Relaxed surfaces of ZrAl3 (Pm-3m)

Miller indices refer to the conventional cell with roughly a = 4.1 Å. A slab's termination, or an adsorbate's site, needn't be the most stable one. Unless it was free, the lattice is the bulk crystal's, which may come from another functional.

A (111) slab (12 Al and 4 Zr atoms), relaxed in RPBE:
16
Lattice="5.843 0 0 2.9215 5.0602 0 0 0 22.1562" pbc="T T F"
Al 1.452 0.838 7.306
Al 4.391 0.838 7.306
Al 2.922 3.383 7.306
Zr 5.843 3.373 7.611
Zr 2.922 1.687 9.937
Al 5.843 1.657 9.853
Al 4.356 4.232 9.853
Al 7.33 4.232 9.853
Zr 0 0 12.219
Al 2.922 0.03 12.304
Al 1.487 2.515 12.304
Al 4.356 2.515 12.304
Zr 5.843 3.373 14.545
Al 1.469 0.848 14.85
Al 4.374 0.848 14.85
Al 2.922 3.364 14.85

A (111) slab with F added as an adsorbate (12 Al, 1 F and 4 Zr atoms), relaxed in RPBE with the first 8 atoms held:
17
Lattice="5.843 0 0 2.9215 5.0602 0 0 0 22.1562" pbc="T T F"
Al 1.452 0.838 6.056
Al 4.391 0.838 6.056
Al 2.922 3.383 6.056
Zr 5.843 3.373 6.361
Al 5.843 1.657 8.603
Al 4.356 4.232 8.603
Al 7.33 4.232 8.603
Zr 2.922 1.687 8.687
Zr 0.018 0.003 11.001
Al 4.382 2.527 11.018
Al 7.288 2.553 11.009
Al 2.923 0.077 11.087
Zr 5.766 3.441 13.328
Al 2.77 3.272 13.422
Al 4.408 0.908 13.483
Al 1.353 0.965 13.605
F 4.777 4.848 14.927

A (111) slab with F added as an adsorbate (12 Al, 1 F and 4 Zr atoms), relaxed in RPBE with the first 8 atoms held:
17
Lattice="5.843 0 0 2.9215 5.0602 0 0 0 22.1562" pbc="T T F"
Al 1.452 0.838 6.056
Al 4.391 0.838 6.056
Al 2.922 3.383 6.056
Zr 5.843 3.373 6.361
Al 5.843 1.657 8.603
Al 4.356 4.232 8.603
Al 7.33 4.232 8.603
Zr 2.922 1.687 8.687
Zr 0 0 10.914
Al 2.922 0.017 11.101
Al 1.474 2.523 11.102
Al 4.369 2.523 11.102
Al 1.458 0.842 13.539
Al 4.385 0.842 13.539
Al 2.922 3.379 13.545
Zr 5.843 3.375 13.697
F 5.843 3.372 15.636

A (111) slab with F added as an adsorbate (12 Al, 1 F and 4 Zr atoms), relaxed in RPBE with the first 8 atoms held:
17
Lattice="5.843 0 0 2.9215 5.0602 0 0 0 22.1562" pbc="T T F"
Al 1.452 0.838 6.056
Al 4.391 0.838 6.056
Al 2.922 3.383 6.056
Zr 5.843 3.373 6.361
Al 5.843 1.657 8.603
Al 4.356 4.232 8.603
Al 7.33 4.232 8.603
Zr 2.922 1.687 8.687
Al 1.476 2.522 11.011
Zr 2.929 5.056 11.004
Al 2.932 0.02 11.052
Al 4.37 2.511 11.052
Zr 5.858 3.365 13.279
Al 4.355 0.859 13.524
Al 1.456 0.919 13.564
Al 2.854 3.34 13.564
F 4.141 4.356 14.793
